Relaxed structures: F-43m InAs(100) on Fm-3m SrS(100)

2 cells of InAs(100) on 2 of SrS(100), with [001] along [001]; the film is strained by −1.0% and −1.0% in the plane and +1.3% along its normal. The learned potential PET-MAD placed the film on the substrate, for up to three pairs of terminations. DFT then relaxed up to 6 Å on each side of the interface, with the rest of the substrate held and the rest of the film rigid, and the same atoms of each slab alone.

The interface (16 As, 16 In, 12 S and 12 Sr atoms), relaxed in r2SCAN+rVV10:
56
Lattice="4.2603 4.2603 0 -4.2603 4.2603 0 0 0 53.76" pbc="T T F"
S 0.004 0.003 6.881
Sr -2.126 2.133 6.927
S 0.004 4.264 6.881
Sr -2.126 6.393 6.927
S -2.127 2.134 9.884
S 2.133 2.134 9.884
Sr -4.255 4.264 9.869
Sr 0.005 4.264 9.869
S 0 0 12.891
Sr -2.13 2.13 12.891
Sr 2.13 2.13 12.891
S 0 4.26 12.891
Sr 0 0 15.903
S -2.13 2.13 15.903
S 2.13 2.13 15.903
Sr 0 4.26 15.903
Sr -2.129 2.157 18.9
S 0.031 4.255 18.91
S 4.23 4.255 18.911
Sr -2.13 6.36 18.909
S -2.129 6.271 21.828
Sr 0.097 4.255 21.904
Sr 4.166 4.254 21.906
S -2.129 2.208 22.022
In -2.126 3.324 24.489
As 0.335 3.617 25.057
As -0.327 7.878 25.059
In 0.038 1.457 26.644
In -0.026 5.717 26.644
As -2.124 5.771 28.208
As 2.136 5.786 28.174
In -2.124 3.648 29.724
In 2.136 3.648 29.724
As 0.006 3.648 31.266
As 0.006 7.908 31.266
In 0.006 1.518 32.808
In 0.006 5.778 32.808
As -2.124 5.778 34.35
As 2.136 5.778 34.35
In -2.124 3.648 35.893
In 2.136 3.648 35.893
As 0.006 3.648 37.435
As 0.006 7.908 37.435
In 0.006 1.518 38.977
In 0.006 5.778 38.977
As -2.124 5.778 40.519
As 2.136 5.778 40.519
In -2.124 3.648 42.062
In 2.136 3.648 42.062
As 0.014 3.642 43.59
As -0.003 7.902 43.591
In 0.005 1.513 45.147
In 0.002 5.773 45.146
As -2.126 5.422 46.766
As 2.132 6.143 46.766
In 2.13 3.652 46.901

The strained slab of F-43m InAs(100) alone (16 As and 16 In atoms), relaxed in r2SCAN+rVV10:
32
Lattice="4.2603 4.2603 0 -4.2603 4.2603 0 0 0 35.84" pbc="T T F"
In -2.118 3.643 6.82
As 0.359 3.644 7.034
As -0.336 7.904 7.034
In 0.011 1.514 8.668
In 0.011 5.774 8.668
As -2.119 5.767 10.222
As 2.141 5.779 10.223
In -2.121 3.643 11.755
In 2.139 3.643 11.755
As 0.009 3.643 13.298
As 0.009 7.903 13.298
In 0.009 1.513 14.84
In 0.009 5.773 14.84
As -2.121 5.773 16.382
As 2.139 5.773 16.382
In -2.121 3.643 17.924
In 2.139 3.643 17.924
As 0.009 3.643 19.466
As 0.009 7.903 19.466
In 0.009 1.513 21.009
In 0.009 5.773 21.009
As -2.121 5.773 22.551
As 2.139 5.773 22.551
In -2.121 3.643 24.093
In 2.139 3.643 24.093
As 0.017 3.637 25.621
As 0.001 7.897 25.622
In 0.008 1.508 27.178
In 0.005 5.768 27.177
As -2.123 5.417 28.798
As 2.135 6.138 28.797
In 2.133 3.647 28.932

The interface (16 As, 16 In, 12 S and 12 Sr atoms), relaxed in r2SCAN+rVV10:
56
Lattice="4.2603 4.2603 0 -4.2603 4.2603 0 0 0 56" pbc="T T F"
S 0.004 0.003 6.513
S 0.004 4.264 6.513
Sr -2.126 2.133 6.559
Sr -2.126 6.393 6.559
S -2.127 2.134 9.516
S 2.133 2.134 9.516
Sr -4.255 4.264 9.501
Sr 0.005 4.264 9.501
S 0 0 12.523
Sr -2.13 2.13 12.523
Sr 2.13 2.13 12.523
S 0 4.26 12.523
Sr 0 0 15.535
S -2.13 2.13 15.535
S 2.13 2.13 15.535
Sr 0 4.26 15.535
S 0.006 4.255 18.551
S 4.254 4.255 18.551
Sr -2.13 6.382 18.552
Sr 2.13 6.388 18.554
Sr -0.002 4.251 21.54
S -2.13 6.349 21.546
Sr 0.001 8.511 21.54
S -2.13 2.152 21.551
As 2.13 4.225 24.053
In 2.132 2.567 26.003
In 2.133 5.89 25.999
As 0.002 2.1 27.504
As 0.003 6.361 27.504
In -0.008 4.231 29.059
In 0.013 8.49 29.059
As -2.128 4.23 30.599
As 2.133 4.23 30.599
In -2.128 6.36 32.141
In 2.133 6.36 32.141
As 0.003 2.099 33.683
As 0.002 6.36 33.683
In 0.002 4.23 35.225
In 0.003 8.49 35.225
As -2.128 4.23 36.768
As 2.133 4.23 36.768
In -2.128 6.36 38.31
In 2.133 6.36 38.31
As 0.003 2.099 39.852
As 0.002 6.36 39.852
In 0.002 4.23 41.394
In 0.003 8.49 41.394
As -2.128 4.23 42.937
As 2.133 4.23 42.937
In 2.131 6.335 44.471
In -2.13 6.384 44.468
As 0.003 2.104 46.036
As -0.001 6.366 46.035
In -3.763 4.236 47.506
In -0.497 4.239 47.502
As -2.127 4.178 49.435

The strained slab of F-43m InAs(100) alone (16 As and 16 In atoms), relaxed in r2SCAN+rVV10:
32
Lattice="4.2603 4.2603 0 -4.2603 4.2603 0 0 0 38.4" pbc="T T F"
As 2.159 4.219 6.525
In 2.131 2.587 8.443
In 2.131 5.846 8.449
As 0.003 2.088 9.934
As 0 6.345 9.934
In -0.009 4.217 11.495
In 0.021 8.477 11.492
As -2.124 4.213 13.031
As 2.136 4.213 13.031
In -2.124 6.344 14.573
In 2.136 6.344 14.573
As 0.006 2.083 16.116
As 0.006 6.344 16.116
In 0.006 4.213 17.658
In 0.006 8.474 17.658
As -2.124 4.213 19.2
As 2.136 4.213 19.2
In -2.124 6.344 20.742
In 2.136 6.344 20.742
As 0.006 2.083 22.284
As 0.006 6.344 22.284
In 0.006 4.213 23.827
In 0.006 8.474 23.827
As -2.124 4.213 25.369
As 2.136 4.213 25.369
In 2.134 6.319 26.903
In -2.126 6.368 26.9
As 0.007 2.088 28.469
As 0.003 6.349 28.468
In -3.76 4.22 29.939
In -0.493 4.223 29.935
As -2.124 4.162 31.867
